Relaxed structures: Cmcm SrSn(001) on Pm-3m Ti3AlN(111)

4 cells of SrSn(001) on 4 of Ti3AlN(111), with [100] along [1-21]; the film is strained by −0.7% and −3.7% in the plane and +1.8% along its normal. The learned potential PET-MAD placed the film on the substrate, for up to three pairs of terminations. DFT then relaxed up to 6 Å on each side of the interface, with the rest of the substrate held and the rest of the film rigid, and the same atoms of each slab alone.

The interface (20 Al, 20 N, 24 Sn, 24 Sr and 60 Ti atoms), relaxed in r2SCAN+rVV10:
148
Lattice="0 10.0665 0 -11.6238 0 0 0 0 38.4" pbc="T T F"
N -11.621 0.003 6.931
N -5.809 0.003 6.931
N -8.715 5.036 6.931
N -2.903 5.036 6.931
Ti -10.159 0.846 7.805
Ti -7.273 0.847 7.806
Ti -4.348 0.846 7.805
Ti -1.462 0.847 7.806
Ti -8.717 3.345 7.799
Ti -2.905 3.345 7.799
Ti -10.179 5.88 7.806
Ti -7.253 5.879 7.805
Ti -4.367 5.88 7.806
Ti -1.442 5.879 7.805
Ti -11.623 8.378 7.799
Ti -5.811 8.378 7.799
Al -11.62 3.359 7.908
Al -5.808 3.359 7.908
Al -8.714 8.392 7.908
Al -2.902 8.392 7.908
N -8.716 1.681 9.033
N -2.904 1.681 9.033
N -11.622 6.714 9.033
N -5.81 6.714 9.033
Ti -8.713 0.003 10.24
Ti -2.901 0.003 10.24
Ti -10.168 2.522 10.244
Ti -7.263 2.52 10.236
Ti -4.356 2.522 10.244
Ti -1.451 2.52 10.236
Ti -11.618 5.036 10.24
Ti -5.806 5.036 10.24
Ti -10.168 7.553 10.236
Ti -7.261 7.555 10.244
Ti -4.356 7.553 10.236
Ti -1.45 7.555 10.244
Al -11.621 0.004 10.257
Al -5.809 0.004 10.257
Al -8.715 5.037 10.257
Al -2.903 5.037 10.257
N -11.622 3.356 11.426
N -5.811 3.356 11.426
N -8.716 8.389 11.426
N -2.905 8.389 11.426
Al -8.751 1.697 12.603
Ti -5.846 1.695 12.61
Al -2.941 1.687 12.603
Ti -0.039 1.685 12.611
Ti -7.324 4.164 12.573
Ti -1.517 4.155 12.57
Al -11.59 6.721 12.597
Ti -8.664 6.732 12.639
Al -5.786 6.721 12.605
Ti -2.865 6.715 12.628
Ti -7.218 9.22 12.559
Ti -1.4 9.2 12.566
Ti -10.239 4.245 12.673
Ti -4.423 4.239 12.681
Ti -10.101 9.279 12.671
Ti -4.295 9.282 12.662
N -5.851 0.023 13.79
N -0.026 0.007 13.8
N -8.697 5.05 13.811
N -2.881 5.031 13.826
Ti -7.405 0.842 14.893
Ti -1.593 0.797 14.896
Ti -7.13 5.829 14.922
Ti -1.285 5.806 14.883
Ti -5.834 8.4 14.923
Ti -0.012 8.369 14.938
Ti -10.284 0.897 15.023
Ti -4.485 0.905 15.006
Ti -2.896 3.334 14.996
Al -0.008 3.333 14.982
Ti -8.759 3.381 14.997
Al -5.8 3.368 15.008
Ti -10.05 5.948 15.032
Ti -4.225 5.972 15.027
Al -2.926 8.407 15.022
Al -8.742 8.431 15.057
N -3.013 1.648 16.201
N -8.766 1.703 16.201
N -11.562 6.747 16.204
N -5.801 6.763 16.179
Al -5.923 0.077 17.243
Ti -1.364 2.373 17.194
Ti -7.201 2.588 17.189
Ti -11.474 4.934 17.16
Ti -5.582 5.041 17.194
Ti -1.587 7.395 17.165
Ti -7.32 7.692 17.261
Ti -2.917 10.002 17.34
Al -0.078 9.984 17.258
Ti -8.889 0.03 17.4
Ti -10.219 2.398 17.442
Al -2.725 4.884 17.36
Al -8.584 5.128 17.375
Ti -4.494 7.748 17.368
Ti -4.293 2.509 17.541
Ti -10.197 7.499 17.529
Sn -3.406 6.438 19.599
Sn -9.049 3.439 19.664
Sn -3.16 1.315 19.812
Sn -8.977 8.607 19.793
Sr -6.544 1.026 20.12
Sr -0.862 3.866 20.079
Sr -6.711 6.08 20.107
Sr -0.774 8.84 20.108
Sr -9.853 1.113 22.097
Sr -4.08 3.746 22.055
Sr -9.906 6.199 22.108
Sr -4.033 8.785 22.087
Sn -1.543 1.293 22.248
Sn -7.466 3.63 22.184
Sn -1.661 6.301 22.174
Sn -7.378 8.647 22.256
Sn -3.483 1.208 24.431
Sn -9.32 3.671 24.449
Sn -3.502 6.239 24.445
Sr -6.819 1.171 24.494
Sr -1.018 3.761 24.492
Sr -6.823 6.188 24.499
Sn -9.301 8.708 24.45
Sr -1.015 8.765 24.491
Sr -9.973 1.169 26.761
Sn -1.671 1.211 26.761
Sn -7.483 3.728 26.761
Sr -4.162 3.686 26.761
Sr -9.973 6.202 26.761
Sn -1.671 6.244 26.761
Sr -4.162 8.719 26.761
Sn -7.483 8.761 26.761
Sr -6.787 1.192 29.118
Sn -3.442 1.184 29.094
Sn -9.254 3.7 29.094
Sr -0.975 3.708 29.118
Sr -6.787 6.225 29.118
Sn -3.442 6.217 29.094
Sn -9.254 8.733 29.094
Sr -0.975 8.742 29.118
Sn -1.761 1.19 31.423
Sn -7.573 3.706 31.423
Sn -1.761 6.223 31.423
Sn -7.573 8.739 31.423
Sr -9.944 1.184 31.491
Sr -4.132 3.701 31.491
Sr -9.944 6.217 31.491
Sr -4.132 8.734 31.491

The strained slab of Cmcm SrSn(001) alone (24 Sn and 24 Sr atoms), relaxed in r2SCAN+rVV10:
48
Lattice="0 10.0665 0 -11.6238 0 0 0 0 25.6" pbc="T T F"
Sr -6.84 1.211 6.836
Sr -1.029 3.734 6.837
Sr -6.84 6.244 6.836
Sr -1.029 8.767 6.836
Sn -3.378 1.216 6.953
Sn -9.189 3.728 6.953
Sn -3.378 6.25 6.954
Sn -9.189 8.761 6.953
Sr -10.016 1.209 9.256
Sn -1.751 1.217 9.309
Sn -7.564 3.728 9.309
Sr -4.204 3.731 9.256
Sr -10.016 6.242 9.256
Sn -1.752 6.25 9.309
Sn -7.564 8.761 9.309
Sr -4.204 8.764 9.256
Sr -6.865 1.217 11.632
Sn -3.51 1.209 11.626
Sn -9.322 3.723 11.626
Sr -1.053 3.735 11.632
Sr -6.865 6.25 11.632
Sn -3.51 6.242 11.626
Sn -9.322 8.757 11.626
Sr -1.053 8.769 11.632
Sr -10.004 1.192 13.948
Sn -1.702 1.235 13.947
Sr -4.192 3.709 13.948
Sn -7.514 3.751 13.947
Sr -10.004 6.226 13.948
Sn -1.702 6.268 13.947
Sr -4.192 8.742 13.948
Sn -7.514 8.784 13.947
Sr -6.817 1.215 16.305
Sn -3.472 1.207 16.281
Sn -9.284 3.724 16.281
Sr -1.005 3.732 16.305
Sr -6.817 6.249 16.305
Sn -3.472 6.24 16.281
Sn -9.284 8.757 16.281
Sr -1.005 8.765 16.305
Sn -1.791 1.213 18.61
Sn -7.603 3.73 18.61
Sn -1.791 6.247 18.61
Sn -7.603 8.763 18.61
Sr -9.975 1.208 18.677
Sr -4.163 3.724 18.677
Sr -9.975 6.241 18.677
Sr -4.163 8.758 18.677

The interface (20 Al, 20 N, 24 Sn, 24 Sr and 60 Ti atoms), relaxed in r2SCAN+rVV10:
148
Lattice="0 10.0665 0 -11.6238 0 0 0 0 38.4" pbc="T T F"
Al -8.71 1.683 7.232
Al -2.898 1.683 7.232
Al -11.616 6.716 7.232
Al -5.804 6.716 7.232
Ti -11.617 1.688 7.409
Ti -5.805 1.688 7.409
Ti -10.17 4.198 7.406
Ti -7.25 4.198 7.414
Ti -4.358 4.198 7.406
Ti -1.438 4.198 7.414
Ti -8.711 6.722 7.409
Ti -2.899 6.722 7.409
Ti -10.156 9.231 7.414
Ti -7.264 9.231 7.406
Ti -4.344 9.231 7.414
Ti -1.452 9.231 7.406
N -5.811 0.005 8.547
N 0.001 0.005 8.547
N -8.717 5.038 8.547
N -2.905 5.038 8.547
Ti -10.171 0.842 9.719
Ti -7.262 0.842 9.723
Ti -4.359 0.842 9.719
Ti -1.45 0.842 9.723
Al -11.619 3.36 9.71
Ti -8.714 3.359 9.72
Al -5.807 3.36 9.71
Ti -2.902 3.359 9.72
Ti -10.168 5.875 9.723
Ti -7.265 5.876 9.719
Ti -4.356 5.875 9.723
Ti -1.453 5.876 9.719
Ti -11.62 8.392 9.72
Al -8.713 8.394 9.71
Ti -5.808 8.392 9.72
Al -2.901 8.394 9.71
N -8.717 1.678 10.89
N -2.905 1.678 10.89
N -5.811 6.712 10.89
N 0.001 6.712 10.89
Ti -8.718 0 12.07
Al -5.812 0 12.07
Ti -2.906 0 12.07
Al 0 0 12.07
Ti -10.171 2.517 12.07
Ti -7.265 2.517 12.07
Ti -4.359 2.517 12.07
Ti -1.453 2.517 12.07
Al -8.718 5.033 12.07
Ti -5.812 5.033 12.07
Al -2.906 5.033 12.07
Ti 0 5.033 12.07
Ti -10.171 7.55 12.07
Ti -7.265 7.55 12.07
Ti -4.359 7.55 12.07
Ti -1.453 7.55 12.07
N -11.62 3.38 13.261
N -5.818 3.365 13.269
N -8.7 8.386 13.26
N -2.912 8.382 13.266
Ti -1.552 4.229 14.336
Al -8.71 1.69 14.443
Al -2.903 1.715 14.393
Ti 0 1.675 14.371
Ti -7.336 4.171 14.428
Al -11.607 6.724 14.393
Al -5.834 6.726 14.399
Ti -7.158 9.242 14.371
Ti -1.36 9.154 14.381
Ti -5.802 1.698 14.471
Ti -10.227 4.285 14.487
Ti -4.461 4.25 14.519
Ti -8.621 6.72 14.473
Ti -3.008 6.747 14.524
Ti -10.062 9.249 14.509
Ti -4.238 9.331 14.508
N -11.595 0.02 15.614
N -5.741 0.029 15.69
N -8.727 5.048 15.703
N -3.001 5.05 15.704
Ti -1.545 0.827 16.581
Ti -1.358 5.836 16.595
Ti -5.678 8.306 16.695
Ti -7.318 0.713 16.781
Al -5.81 3.308 16.767
Ti -2.816 3.337 16.783
Al -0.035 3.374 16.762
Al -8.61 8.366 16.75
Al -2.824 8.418 16.836
Ti -10.29 0.955 16.871
Ti -8.77 3.411 16.945
Ti -7.151 5.703 16.888
Ti -11.605 8.502 16.884
Ti -10.056 5.995 16.956
Ti -4.479 0.813 17.119
Ti -4.148 5.672 17.384
N -8.671 1.686 17.726
N -5.784 6.696 17.735
N -0.064 6.745 17.657
N -2.862 1.692 17.841
Sn -9.829 9.304 19.109
Sn -3.902 3.102 19.402
Sn -9.084 5.075 19.411
Sn -3.592 7.799 19.544
Sr -1.305 0.441 19.61
Sr -7.086 2.375 19.669
Sr -0.868 5.395 19.67
Sr -6.886 7.795 19.733
Sn -1.773 2.881 21.818
Sn -1.645 7.925 21.849
Sr -4.278 0.304 21.869
Sr -10.027 2.704 21.889
Sn -7.477 5.179 21.878
Sr -4.174 5.374 21.877
Sn -7.607 0.195 22.003
Sr -9.955 7.745 21.955
Sn -3.512 7.841 24.145
Sn -9.39 0.238 24.246
Sr -1.092 0.312 24.153
Sr -6.869 2.746 24.188
Sn -3.527 2.804 24.164
Sn -9.341 5.244 24.167
Sr -1.069 5.332 24.158
Sr -6.859 7.807 24.195
Sr -4.205 0.245 26.488
Sn -7.527 0.287 26.487
Sr -10.017 2.762 26.488
Sn -1.715 2.804 26.487
Sn -7.527 5.321 26.487
Sr -4.205 5.279 26.488
Sr -10.017 7.795 26.488
Sn -1.715 7.837 26.487
Sn -9.297 0.26 28.821
Sr -1.018 0.268 28.845
Sr -6.83 2.785 28.845
Sn -3.485 2.777 28.821
Sn -9.297 5.293 28.821
Sr -1.018 5.301 28.845
Sr -6.83 7.818 28.845
Sn -3.485 7.81 28.821
Sn -7.616 0.266 31.15
Sn -1.804 2.783 31.15
Sn -7.616 5.299 31.15
Sn -1.804 7.816 31.15
Sr -4.176 0.261 31.217
Sr -9.988 2.777 31.217
Sr -4.176 5.294 31.217
Sr -9.988 7.81 31.217
